Relaxed point defects in InCdNaI3Br (Pnma)

Each is one defect in a periodic cell, named by the atoms that it adds and removes. Nearby atoms may have rearranged, and its site needn't be the most stable one. Unless it was free, the lattice is the bulk crystal's, which may come from another functional.

I in place of one Cd atom (Br12Cd11I37In12Na12, charge -1), relaxed in r2SCAN:
84
Lattice="0 -13.1423 0 -13.6616 0 0 0 0 -16.4731" pbc="T T T"
I -5.132 -12.051 -16.138
I -5.033 -7.667 -16.064
I -5.011 -3.281 -16.081
I -9.803 -12.881 -15.294
Br -1.063 -12.033 -15.131
Br -1.122 -7.645 -15.122
Br -1.061 -3.296 -15.091
Na -12.823 -9.751 -14.974
Na -12.779 -1.128 -14.963
Na -12.735 -5.484 -14.913
Cd -7.859 -7.851 -14.822
Cd -7.752 -3.4 -14.671
I -10.631 -7.637 -13.848
I -10.567 -3.366 -13.754
In -3.14 -9.902 -13.74
In -3.013 -5.473 -13.684
In -3.123 -1.071 -13.695
I -11.144 -11.675 -13.08
I -7.077 -9.92 -12.957
I -6.917 -1.222 -12.986
I -6.95 -5.62 -12.932
I -0.321 -9.801 -11.68
I -0.164 -5.486 -11.721
I -0.24 -1.114 -11.716
In -9.795 -5.509 -11.06
In -9.605 -1.159 -11.082
I -3.815 -12.057 -10.916
In -9.588 -9.663 -10.923
I -3.805 -7.642 -10.924
I -3.776 -3.291 -10.906
Cd -1.082 -12.054 -9.865
Cd -1.042 -3.288 -9.884
Na -5.883 -9.823 -9.818
Cd -1.096 -7.634 -9.835
Na -5.901 -1.122 -9.82
Na -5.833 -5.437 -9.741
Br -7.876 -12.036 -9.594
Br -7.895 -3.322 -9.556
Br -7.802 -7.573 -9.454
I -11.934 -12.027 -8.661
I -11.923 -3.263 -8.663
I -11.938 -7.655 -8.634
I -1.729 -9.862 -7.792
I -1.73 -5.454 -7.825
I -1.714 -1.074 -7.814
Br -5.72 -9.844 -6.897
Br -5.697 -5.406 -6.857
Br -5.742 -1.084 -6.92
Na -7.737 -12.027 -6.706
Na -7.738 -3.253 -6.679
Cd -12.577 -9.85 -6.583
Na -7.681 -7.635 -6.596
Cd -12.568 -5.469 -6.618
Cd -12.57 -1.066 -6.608
I -9.83 -5.457 -5.621
In -3.826 -11.998 -5.498
I -9.842 -9.835 -5.532
In -3.806 -3.256 -5.5
I -9.856 -1.077 -5.537
In -3.765 -7.639 -5.435
I -13.469 -7.641 -4.766
I -13.49 -3.291 -4.794
I -13.442 -12.033 -4.75
I -6.596 -12.021 -3.567
I -6.537 -7.602 -3.537
I -6.512 -3.248 -3.507
In -10.724 -3.364 -2.839
I -2.902 -1.089 -2.77
In -10.611 -12.029 -2.687
I -3.027 -9.829 -2.745
In -10.577 -7.639 -2.748
I -2.982 -5.462 -2.701
Cd -5.559 -0.978 -1.666
Cd -5.762 -9.879 -1.614
Na -0.935 -7.653 -1.552
Cd -5.715 -5.462 -1.618
Na -0.941 -12.018 -1.541
Na -0.928 -3.316 -1.505
Br -12.576 -9.826 -1.374
Br -12.605 -1.145 -1.422
Br -12.598 -5.486 -1.318
I -8.475 -1.413 -0.829
I -8.525 -9.629 -0.624
I -8.456 -5.451 -0.348

I in place of one Cd atom (Br12Cd11I37In12Na12, charge -3), relaxed in r2SCAN:
84
Lattice="0 -13.1423 0 -13.6616 0 0 0 0 -16.4731" pbc="T T T"
I -5.06 -12.055 -16.141
I -4.94 -7.618 -16.093
I -4.937 -3.338 -16.101
I -10.828 -12.036 -15.771
Br -1.179 -12.057 -15.056
Br -1.063 -7.64 -15.095
Br -1.054 -3.31 -15.091
Na -12.783 -9.869 -14.982
Na -12.758 -1.079 -14.991
Na -12.677 -5.484 -14.947
Cd -7.822 -7.774 -14.828
Cd -7.817 -3.185 -14.839
I -10.617 -7.717 -13.919
I -10.618 -3.244 -13.936
In -3.25 -9.906 -13.718
In -2.979 -5.476 -13.723
In -3.227 -1.061 -13.722
I -6.975 -9.841 -12.995
I -6.982 -5.478 -13.048
I -6.976 -1.123 -12.999
I -10.921 -12.061 -12.277
I -0.35 -9.809 -11.723
I -0.182 -5.479 -11.735
I -0.35 -1.155 -11.719
In -9.656 -9.652 -11.003
In -9.595 -5.475 -10.953
In -9.658 -1.343 -11.033
I -3.835 -12.051 -10.917
I -3.824 -7.658 -10.931
I -3.823 -3.305 -10.922
Cd -1.06 -12.052 -9.899
Cd -1.096 -7.652 -9.879
Cd -1.095 -3.309 -9.869
Na -5.986 -9.812 -9.844
Na -5.988 -1.145 -9.845
Na -5.665 -5.48 -9.64
Br -7.87 -12.052 -9.542
Br -7.714 -7.444 -9.424
Br -7.707 -3.509 -9.418
I -11.957 -7.659 -8.668
I -11.955 -3.295 -8.666
I -11.995 -12.049 -8.541
I -1.758 -5.48 -7.856
I -1.743 -9.861 -7.829
I -1.74 -1.09 -7.826
Br -5.709 -9.849 -6.92
Br -5.707 -1.1 -6.919
Br -5.588 -5.479 -6.78
Na -7.739 -12.046 -6.683
Cd -12.508 -5.474 -6.672
Na -7.673 -7.644 -6.602
Na -7.67 -3.308 -6.601
Cd -12.588 -9.889 -6.527
Cd -12.59 -1.055 -6.517
I -9.831 -9.819 -5.605
I -9.785 -5.477 -5.617
I -9.834 -1.125 -5.602
In -3.799 -12.042 -5.476
In -3.737 -7.693 -5.489
In -3.736 -3.258 -5.494
I -13.469 -7.611 -4.83
I -13.469 -3.334 -4.825
I -13.533 -12.04 -4.726
I -6.562 -12.045 -3.587
I -6.456 -7.633 -3.584
I -6.459 -3.323 -3.583
In -10.62 -7.702 -2.766
I -2.955 -5.473 -2.769
In -10.609 -3.246 -2.767
I -2.962 -9.85 -2.733
I -2.964 -1.099 -2.742
In -10.504 -12.045 -2.265
Cd -5.71 -5.482 -1.656
Cd -5.658 -9.912 -1.634
Cd -5.661 -1.05 -1.644
Na -0.868 -12.047 -1.473
Br -12.719 -9.651 -1.537
Na -0.98 -7.568 -1.507
Na -0.977 -3.372 -1.499
Br -12.709 -1.293 -1.542
Br -12.57 -5.474 -1.351
I -8.354 -9.585 -0.658
I -8.355 -1.36 -0.658
I -8.436 -5.475 -0.433

I in place of one Cd atom (Br12Cd11I37In12Na12, charge -2, atomic moments summing to 0.7 μB), relaxed in r2SCAN:
84
Lattice="0 -13.1423 0 -13.6616 0 0 0 0 -16.4731" pbc="T T T"
I -5.081 -12.059 -16.116
I -4.997 -7.629 -16.074
I -4.979 -3.353 -16.07
I -10.918 -12.253 -15.631
Br -1.218 -12.026 -15.092
Br -1.062 -7.686 -15.12
Br -1.127 -3.401 -15.138
Na -12.975 -1.212 -15.078
Na -12.763 -9.883 -14.984
Cd -7.857 -7.714 -14.85
Na -12.695 -5.503 -14.934
Cd -7.817 -3.146 -14.814
In -3.149 -9.877 -13.762
I -10.603 -7.671 -13.769
I -10.621 -3.226 -13.843
In -3.02 -5.506 -13.731
In -3.277 -1.033 -13.728
I -7.007 -5.441 -13.014
I -7.017 -1.055 -12.968
I -6.967 -9.733 -12.885
I -10.663 -11.579 -12.356
I -0.377 -9.819 -11.75
I -0.145 -5.479 -11.755
I -0.193 -1.084 -11.773
In -9.776 -5.343 -11.105
I -3.757 -3.269 -10.958
In -9.702 -1.171 -11.037
I -3.808 -12.072 -10.931
In -9.245 -9.623 -10.89
I -3.807 -7.607 -10.887
Cd -1.035 -12.061 -9.9
Cd -1.064 -7.653 -9.87
Cd -1.009 -3.27 -9.935
Na -5.764 -5.416 -9.751
Na -5.934 -1.111 -9.848
Na -5.735 -9.798 -9.704
Br -7.817 -11.895 -9.516
Br -7.792 -3.389 -9.5
Br -7.751 -7.536 -9.432
I -11.902 -7.723 -8.71
I -11.901 -3.297 -8.685
I -11.936 -12.074 -8.609
I -1.695 -5.477 -7.873
I -1.699 -1.115 -7.859
I -1.717 -9.886 -7.828
Br -5.638 -5.49 -6.877
Br -5.724 -1.096 -6.937
Br -5.69 -9.854 -6.836
Cd -12.518 -5.505 -6.684
Na -7.731 -12.049 -6.626
Cd -12.559 -9.909 -6.554
Na -7.683 -7.672 -6.572
Na -7.695 -3.309 -6.647
Cd -12.559 -1.077 -6.548
I -9.826 -9.859 -5.564
I -9.797 -5.498 -5.634
I -9.828 -1.13 -5.564
In -3.738 -7.682 -5.477
In -3.781 -3.3 -5.51
In -3.78 -12.078 -5.445
I -13.505 -12.062 -4.76
I -13.45 -7.653 -4.831
I -13.461 -3.35 -4.842
I -6.591 -12.062 -3.561
I -6.503 -7.656 -3.551
I -6.492 -3.355 -3.599
In -10.588 -7.717 -2.759
In -10.625 -3.301 -2.801
I -3.008 -9.86 -2.74
I -2.995 -5.513 -2.747
I -2.995 -1.142 -2.747
In -10.589 -12.101 -2.189
Cd -5.728 -9.926 -1.611
Na -0.958 -7.618 -1.55
Cd -5.753 -5.486 -1.65
Na -0.987 -3.433 -1.559
Br -12.77 -1.297 -1.583
Cd -5.68 -1.063 -1.634
Na -0.955 -12.052 -1.52
Br -12.679 -9.738 -1.493
Br -12.567 -5.514 -1.341
I -8.386 -1.394 -0.666
I -8.441 -9.655 -0.553
I -8.493 -5.483 -0.405

I in place of one In atom (Br12Cd12I37In11Na12, charge +2), relaxed in r2SCAN:
84
Lattice="0 -13.1423 0 -13.6616 0 0 0 0 -16.4731" pbc="T T T"
I -5.148 -7.63 -16.264
I -5.032 -11.958 -16.133
I -5.049 -3.272 -16.076
Br -0.998 -12.064 -15.114
Br -1.049 -7.688 -15.15
Br -0.984 -3.335 -15.119
Na -12.689 -9.863 -14.961
Na -12.65 -5.523 -15.023
Na -12.642 -1.101 -14.911
Cd -7.853 -12.03 -14.745
Cd -7.917 -7.648 -14.739
Cd -7.842 -3.224 -14.695
In -2.941 -5.474 -13.762
I -10.562 -12.061 -13.665
In -2.93 -9.894 -13.736
I -10.615 -7.678 -13.661
In -2.889 -1.131 -13.708
I -10.552 -3.238 -13.637
I -6.898 -9.837 -13.001
I -6.888 -5.473 -13.001
I -6.864 -1.053 -12.926
I -13.66 -5.487 -11.84
I -13.657 -1.15 -11.809
I -0.135 -9.897 -11.685
I -3.65 -12.104 -11.023
In -9.733 -9.895 -10.988
I -3.702 -7.712 -10.953
In -9.701 -5.44 -11.015
I -3.662 -3.333 -11.001
In -9.733 -1.088 -10.993
Cd -0.965 -7.567 -10.097
Cd -0.948 -12.187 -9.98
Cd -0.89 -3.385 -10.024
Na -5.742 -9.847 -9.782
Na -5.721 -5.503 -9.772
Br -7.772 -7.64 -9.729
Na -5.781 -1.083 -9.743
Br -7.687 -11.947 -9.419
Br -7.649 -3.349 -9.423
I -11.93 -12.064 -8.607
I -12.068 -7.902 -8.558
I -11.768 -3.442 -8.65
I -1.492 -1.36 -8.015
I -1.706 -5.599 -7.927
I -1.979 -10.09 -7.66
Na -8.332 -7.587 -7.002
I -3.918 -12.059 -6.932
Br -5.897 -9.072 -6.664
Cd -12.495 -1.23 -6.653
Br -5.761 -1.046 -6.713
Na -7.749 -11.99 -6.562
Cd -12.709 -5.555 -6.63
Br -5.543 -5.493 -6.555
Na -7.897 -3.375 -6.58
Cd -12.576 -10.037 -6.414
I -9.857 -9.886 -5.482
I -10.004 -5.498 -5.526
I -9.844 -1.121 -5.498
In -3.403 -2.939 -5.407
I -13.583 -7.773 -4.776
In -4.919 -7.452 -4.837
I -13.518 -3.344 -4.756
I -13.492 -12.222 -4.748
I -6.848 -11.999 -3.414
I -3.526 -9.546 -3.396
I -6.754 -3.212 -3.419
I -7.248 -7.489 -3.306
I -3.376 -5.606 -3.144
In -10.603 -12.083 -2.769
In -10.953 -7.711 -2.731
In -10.637 -3.328 -2.749
I -3.037 -1.082 -2.632
Cd -5.792 -1.01 -1.657
Cd -5.986 -9.905 -1.586
Na -1.082 -7.72 -1.567
Na -0.818 -12.219 -1.51
Cd -6.043 -5.289 -1.477
Na -0.858 -3.18 -1.499
Br -12.764 -9.879 -1.41
Br -12.776 -5.527 -1.443
Br -12.475 -1.153 -1.318
I -8.676 -9.83 -0.277
I -8.499 -1.064 -0.277
I -8.727 -5.397 -0.223

I in place of one In atom (Br12Cd12I37In11Na12, charge +4), loosely relaxed in r2SCAN:
84
Lattice="0 -13.1423 0 -13.6616 0 0 0 0 -16.4731" pbc="T T T"
I -5.033 -3.112 -16.32
I -4.965 -7.55 -16.111
I -4.961 -12.001 -15.997
Br -0.83 -3.17 -15.299
Br -0.846 -7.767 -15.185
Br -0.85 -12.035 -15.012
Na -12.62 -5.477 -14.962
Na -12.523 -1.039 -14.849
Na -12.559 -9.883 -14.704
Cd -7.812 -7.653 -14.717
Cd -7.837 -11.941 -14.566
Cd -7.95 -3.221 -14.599
In -2.815 -5.505 -13.751
In -2.846 -9.852 -13.654
I -10.534 -7.657 -13.704
In -2.831 -1.107 -13.736
I -10.514 -11.982 -13.488
I -10.6 -3.324 -13.491
I -6.804 -5.456 -13.083
I -6.829 -1.046 -12.995
I -6.81 -9.773 -12.876
I -13.636 -9.846 -11.65
I -13.627 -5.469 -11.713
I -13.61 -1.137 -11.734
I -3.645 -7.623 -11.085
In -9.724 -5.586 -11.067
I -3.761 -3.306 -11.116
I -3.667 -12.086 -11.026
In -9.749 -1.055 -10.928
In -9.586 -9.809 -10.836
Cd -1.082 -3.312 -10.1
Cd -0.947 -12.089 -10.014
Na -5.732 -5.503 -9.954
Br -7.741 -3.387 -9.993
Na -5.708 -9.896 -9.858
Cd -0.96 -7.628 -9.948
Na -5.804 -1.123 -9.82
Br -7.713 -12.062 -9.393
Br -7.58 -7.633 -9.274
I -11.74 -7.653 -8.54
I -11.574 -3.295 -8.479
I -11.853 -12.037 -8.429
I -1.642 -1.196 -8.08
I -1.713 -9.783 -7.987
I -1.597 -5.43 -7.936
Na -8.584 -3.723 -7.378
Br -5.589 -9.815 -6.949
Br -6.569 -1.735 -6.861
Br -5.577 -5.279 -6.781
Cd -12.703 -1.214 -6.75
Cd -12.719 -9.72 -6.736
Cd -12.6 -5.504 -6.605
Na -7.643 -12.099 -6.5
Na -7.587 -7.568 -6.441
I -4.273 -12.018 -5.929
In -3.244 -7.813 -5.45
I -9.904 -5.626 -5.323
In -5.218 -3.287 -5.167
I -10.174 -10.063 -5.009
I -10.177 -0.805 -4.951
I -0.319 -11.993 -4.905
I -13.468 -3.293 -4.765
I -13.568 -7.683 -4.748
I -3.375 -1.25 -4.542
In -11.655 -12.063 -3.414
I -6.708 -7.68 -3.39
I -3.464 -4.964 -3.297
I -7.227 -3.245 -3.293
I -6.902 -12.074 -3.139
In -10.771 -3.495 -2.691
I -3.003 -9.744 -2.614
In -10.174 -7.623 -2.471
Br -12.62 -0.763 -1.675
Br -12.243 -10.255 -1.57
Na -0.746 -7.819 -1.555
Na -0.911 -3.46 -1.631
Cd -5.711 -9.844 -1.528
Cd -5.891 -5.492 -1.507
Br -12.634 -5.572 -1.41
Na -1.138 -11.84 -1.289
Cd -6.278 -0.89 -1.197
I -8.603 -5.398 -0.259
I -8.446 -9.825 -0.181
I -8.895 -1.091 -0.079

I in place of one In atom (Br12Cd12I37In11Na12, charge -2), relaxed in r2SCAN:
84
Lattice="0 -13.1423 0 -13.6616 0 0 0 0 -16.4731" pbc="T T T"
I -5.24 -12.053 -15.891
I -5.185 -7.628 -15.932
I -5.18 -3.33 -15.936
Br -1.037 -12.046 -15.114
Br -1.05 -7.637 -15.076
Br -1.047 -3.312 -15.072
Na -12.711 -9.842 -14.987
Na -12.703 -5.476 -14.966
Na -12.712 -1.105 -14.978
Cd -7.977 -12.05 -14.786
Cd -7.952 -7.628 -14.821
Cd -7.947 -3.334 -14.82
I -10.685 -12.048 -13.779
In -2.988 -9.852 -13.789
I -10.674 -7.665 -13.793
I -10.676 -3.289 -13.796
In -2.985 -1.1 -13.777
In -3.045 -5.477 -13.721
I -7.085 -9.843 -12.953
I -7.084 -1.113 -12.954
I -7.092 -5.48 -12.947
I -0.124 -9.835 -11.812
I -0.125 -1.119 -11.809
I -0.153 -5.475 -11.747
I -3.745 -12.049 -11.015
In -9.827 -9.878 -10.963
I -3.78 -7.649 -11.019
In -9.913 -5.471 -11.035
I -3.782 -3.302 -11.017
In -9.826 -1.072 -10.97
Cd -0.983 -12.045 -10.008
Na -5.932 -9.845 -9.951
Na -5.931 -1.104 -9.953
Cd -1.037 -7.641 -9.916
Cd -1.039 -3.31 -9.91
Br -8.015 -7.618 -9.771
Br -8.014 -3.334 -9.769
Na -5.914 -5.476 -9.726
Br -7.904 -12.048 -9.599
I -11.874 -12.045 -8.673
I -11.866 -7.634 -8.642
I -11.866 -3.311 -8.641
I -1.611 -9.835 -8.005
I -1.613 -1.114 -8.006
I -1.744 -5.475 -7.861
Br -5.981 -9.529 -7.186
Br -5.973 -1.431 -7.189
Br -5.902 -5.481 -6.933
Na -7.867 -7.5 -6.83
Na -7.861 -3.458 -6.827
Na -7.037 -12.057 -6.557
Cd -12.526 -9.847 -6.604
Cd -12.694 -5.475 -6.591
Cd -12.524 -1.104 -6.601
I -3.65 -12.043 -5.494
I -9.812 -9.864 -5.545
I -9.967 -5.479 -5.496
I -9.81 -1.095 -5.548
In -3.723 -8.854 -5.367
In -3.713 -2.087 -5.367
I -13.377 -12.048 -4.78
I -13.505 -7.7 -4.766
I -13.507 -3.25 -4.763
I -6.624 -7.72 -3.424
I -6.627 -3.262 -3.419
I -6.876 -12.059 -3.25
In -10.551 -12.045 -2.904
In -10.649 -7.704 -2.802
In -10.647 -3.253 -2.8
I -2.996 -5.48 -2.564
I -3.001 -9.855 -2.078
I -3.003 -1.099 -2.076
Cd -5.711 -5.49 -1.687
Cd -5.824 -9.864 -1.565
Cd -5.827 -1.114 -1.569
Na -0.847 -12.051 -1.547
Na -0.948 -7.604 -1.482
Na -0.946 -3.349 -1.473
Br -12.581 -9.816 -1.383
Br -12.559 -5.479 -1.373
Br -12.579 -1.137 -1.378
I -8.582 -5.483 -0.433
I -8.636 -9.825 -0.343
I -8.632 -1.135 -0.344

I in place of one In atom (Br12Cd12I37In11Na12, charge -4, atomic moments summing to 1.1 μB), relaxed in r2SCAN:
84
Lattice="0 -13.1423 0 -13.6616 0 0 0 0 -16.4731" pbc="T T T"
I -5.242 -12.034 -15.864
I -5.195 -7.62 -15.938
I -5.187 -3.335 -15.946
Br -1.092 -7.585 -15.161
Br -1.092 -3.364 -15.16
Br -1.061 -12.052 -15.105
Na -12.786 -9.814 -14.966
Na -12.727 -5.476 -14.969
Na -12.772 -1.143 -14.957
Cd -8.008 -12.051 -14.781
Cd -7.982 -7.622 -14.818
Cd -7.973 -3.333 -14.828
I -10.73 -12.049 -13.783
I -10.707 -7.652 -13.792
I -10.702 -3.306 -13.814
In -2.997 -9.855 -13.705
In -3.066 -5.48 -13.741
In -2.986 -1.101 -13.705
I -7.144 -9.829 -12.966
I -7.094 -5.471 -12.953
I -7.132 -1.128 -12.976
I -0.123 -9.707 -11.885
I -0.129 -1.256 -11.879
I -0.192 -5.475 -11.753
I -3.937 -12.054 -11.186
I -3.819 -7.636 -11.045
In -9.98 -5.471 -10.986
I -3.83 -3.312 -11.027
In -9.966 -9.898 -10.886
In -9.964 -1.059 -10.888
Cd -1.062 -12.039 -9.978
Na -5.965 -9.851 -9.997
Na -5.967 -1.106 -9.997
Cd -1.032 -7.646 -9.909
Cd -1.045 -3.309 -9.905
Br -8.023 -7.622 -9.765
Na -5.921 -5.477 -9.774
Br -8.023 -3.334 -9.747
Br -7.925 -12.055 -9.599
I -11.806 -7.584 -8.676
I -11.72 -12.099 -8.625
I -11.82 -3.317 -8.619
I -1.707 -9.687 -7.982
I -1.747 -5.469 -7.887
I -1.645 -1.253 -7.941
Br -5.947 -9.57 -7.218
Br -5.932 -1.402 -7.215
Br -5.869 -5.496 -6.974
Na -7.827 -7.531 -6.829
Na -7.808 -3.448 -6.822
Na -7.12 -12.059 -6.568
Cd -12.496 -9.868 -6.609
Cd -12.65 -5.476 -6.582
Cd -12.507 -1.049 -6.605
I -3.581 -12.046 -5.485
I -9.873 -5.483 -5.452
I -9.741 -1.109 -5.492
I -9.687 -9.871 -5.438
In -3.675 -8.861 -5.393
In -3.664 -2.086 -5.365
I -13.335 -12.082 -4.664
I -13.467 -7.645 -4.699
I -13.448 -3.244 -4.732
I -6.629 -7.712 -3.415
I -6.64 -3.265 -3.43
I -6.824 -12.054 -3.258
In -10.525 -12.041 -2.916
In -10.612 -7.721 -2.84
In -10.598 -3.239 -2.812
I -2.973 -5.481 -2.622
I -2.968 -9.856 -2.057
I -2.966 -1.094 -2.059
Cd -5.683 -5.482 -1.701
Cd -5.799 -9.861 -1.555
Na -0.891 -7.589 -1.556
Na -0.888 -3.357 -1.557
Cd -5.8 -1.108 -1.565
Na -0.798 -12.054 -1.534
Br -12.514 -5.467 -1.356
Br -12.557 -9.812 -1.34
Br -12.545 -1.146 -1.328
I -8.643 -9.834 -0.353
I -8.6 -5.48 -0.431
I -8.644 -1.124 -0.352

I in place of one In atom (Br12Cd12I37In11Na12, charge +1, atomic moments summing to 0.7 μB), relaxed in r2SCAN:
84
Lattice="0 -13.1423 0 -13.6616 0 0 0 0 -16.4731" pbc="T T T"
I -5.149 -7.628 -16.251
I -5.052 -11.938 -16.105
I -5.051 -3.261 -16.002
Br -1.062 -7.679 -15.189
Br -1 -12.079 -15.14
Br -0.985 -3.344 -15.118
Na -12.705 -9.866 -14.975
Na -12.689 -5.523 -14.986
Na -12.649 -1.11 -14.903
Cd -7.872 -12.021 -14.731
Cd -7.942 -7.662 -14.736
Cd -7.876 -3.231 -14.665
I -10.586 -12.063 -13.676
In -2.913 -9.886 -13.704
I -10.652 -7.695 -13.693
In -2.929 -5.509 -13.7
In -2.879 -1.13 -13.712
I -10.586 -3.259 -13.607
I -6.907 -9.844 -12.998
I -6.913 -5.494 -13.008
I -6.88 -1.051 -12.917
I -0.068 -9.89 -11.771
I -0.07 -5.56 -11.76
I -0.049 -1.15 -11.791
I -3.644 -12.088 -11.049
In -9.706 -9.91 -10.972
I -3.717 -7.723 -10.955
In -9.765 -5.504 -10.993
I -3.689 -3.33 -10.969
In -9.732 -1.096 -10.958
Cd -0.916 -3.375 -9.988
Cd -0.944 -12.101 -9.946
Cd -0.972 -7.736 -9.927
Na -5.729 -5.527 -9.792
Na -5.783 -1.087 -9.754
Br -7.719 -7.683 -9.734
Na -5.628 -9.928 -9.619
Br -7.753 -3.429 -9.601
Br -7.695 -11.958 -9.4
I -11.853 -12.109 -8.662
I -11.775 -3.38 -8.657
I -11.798 -7.748 -8.612
I -1.539 -1.263 -7.997
I -1.652 -9.898 -7.925
I -1.636 -5.543 -7.914
Na -8.474 -7.723 -7.061
Br -5.934 -1.538 -6.896
I -4.228 -12.11 -6.799
Br -5.862 -8.955 -6.67
Na -8.071 -3.385 -6.748
Cd -12.597 -9.972 -6.595
Cd -12.637 -5.523 -6.65
Cd -12.53 -1.163 -6.633
Na -7.451 -12.08 -6.517
Br -5.44 -5.386 -6.504
I -9.879 -9.972 -5.506
I -9.939 -5.516 -5.51
I -9.861 -1.11 -5.477
In -3.529 -2.795 -5.434
I -13.512 -12.146 -4.794
I -13.519 -7.733 -4.8
In -4.877 -7.364 -4.817
I -13.464 -3.319 -4.763
I -6.874 -12.021 -3.357
I -3.529 -9.503 -3.397
I -6.734 -3.21 -3.363
I -7.225 -7.479 -3.291
I -3.339 -5.567 -3.053
In -10.629 -12.084 -2.84
In -10.959 -7.735 -2.754
In -10.655 -3.314 -2.772
I -3.029 -1.052 -2.533
Cd -5.98 -9.887 -1.584
Na -1.089 -7.69 -1.607
Cd -5.787 -1.023 -1.594
Na -0.796 -12.211 -1.536
Na -0.869 -3.2 -1.506
Br -12.786 -9.856 -1.422
Br -12.759 -5.53 -1.43
Cd -6.029 -5.265 -1.424
Br -12.485 -1.167 -1.322
I -8.676 -9.825 -0.291
I -8.731 -5.392 -0.209
I -8.51 -1.067 -0.239

I in place of one In atom (Br12Cd12I37In11Na12, charge -1, atomic moments summing to 0.6 μB), relaxed in r2SCAN:
84
Lattice="0 -13.1423 0 -13.6616 0 0 0 0 -16.4731" pbc="T T T"
I -5.151 -7.631 -15.991
I -5.165 -3.308 -15.973
I -5.194 -12.057 -15.934
Br -1.07 -12.079 -15.122
Br -1.065 -7.654 -15.086
Br -1.073 -3.342 -15.117
Na -12.731 -9.857 -14.96
Na -12.706 -5.494 -14.959
Na -12.737 -1.129 -14.982
Cd -7.906 -7.642 -14.86
Cd -7.954 -12.039 -14.78
Cd -7.964 -3.355 -14.833
I -10.663 -12.071 -13.776
I -10.627 -7.691 -13.815
I -10.687 -3.307 -13.807
In -2.988 -9.853 -13.744
In -3.021 -5.503 -13.698
In -2.986 -1.131 -13.733
I -7.052 -9.852 -12.961
I -7.067 -5.489 -12.989
I -7.082 -1.133 -12.971
I -0.151 -9.863 -11.79
I -0.191 -5.506 -11.733
I -0.202 -1.141 -11.74
I -3.784 -12.076 -10.956
In -9.829 -9.852 -11.002
I -3.792 -7.677 -10.969
In -9.857 -5.491 -11.011
I -3.815 -3.333 -10.951
In -9.827 -1.126 -10.969
Cd -1.049 -12.05 -9.946
Na -5.922 -9.846 -9.871
Cd -1.043 -7.693 -9.906
Cd -1.073 -3.359 -9.885
Na -5.928 -1.146 -9.942
Br -7.971 -7.611 -9.717
Na -5.847 -5.523 -9.683
Br -7.91 -12.079 -9.583
Br -7.936 -3.402 -9.616
I -11.944 -12.098 -8.694
I -11.874 -7.673 -8.653
I -11.899 -3.339 -8.646
I -1.641 -9.843 -7.956
I -1.716 -5.52 -7.856
I -1.668 -1.22 -7.912
Br -5.923 -9.554 -7.091
Br -5.945 -1.399 -7.082
Na -7.893 -7.573 -6.786
Br -5.775 -5.591 -6.85
Na -7.766 -3.515 -6.68
Na -7.402 -11.996 -6.626
Cd -12.567 -9.883 -6.628
Cd -12.652 -5.526 -6.596
Cd -12.521 -1.15 -6.605
I -3.595 -11.948 -5.565
I -9.829 -9.911 -5.593
I -9.789 -1.13 -5.595
In -3.991 -7.781 -5.535
I -9.915 -5.507 -5.505
In -3.831 -1.533 -5.27
I -13.34 -12.099 -4.778
I -13.461 -7.724 -4.763
I -13.475 -3.3 -4.758
I -6.655 -7.679 -3.455
I -6.516 -3.216 -3.499
I -6.843 -12.084 -3.304
In -10.546 -12.078 -2.897
In -10.655 -7.737 -2.779
In -10.657 -3.262 -2.817
I -2.993 -5.445 -2.663
I -3.001 -9.801 -2.297
I -3.017 -1.164 -2.238
Cd -5.675 -5.456 -1.662
Na -0.875 -12.025 -1.56
Cd -5.763 -9.88 -1.636
Na -0.928 -7.625 -1.503
Na -0.891 -3.403 -1.536
Cd -5.877 -1.085 -1.505
Br -12.562 -9.848 -1.354
Br -12.532 -5.524 -1.368
Br -12.6 -1.151 -1.39
I -8.535 -5.468 -0.488
I -8.555 -9.841 -0.371
I -8.642 -1.14 -0.337
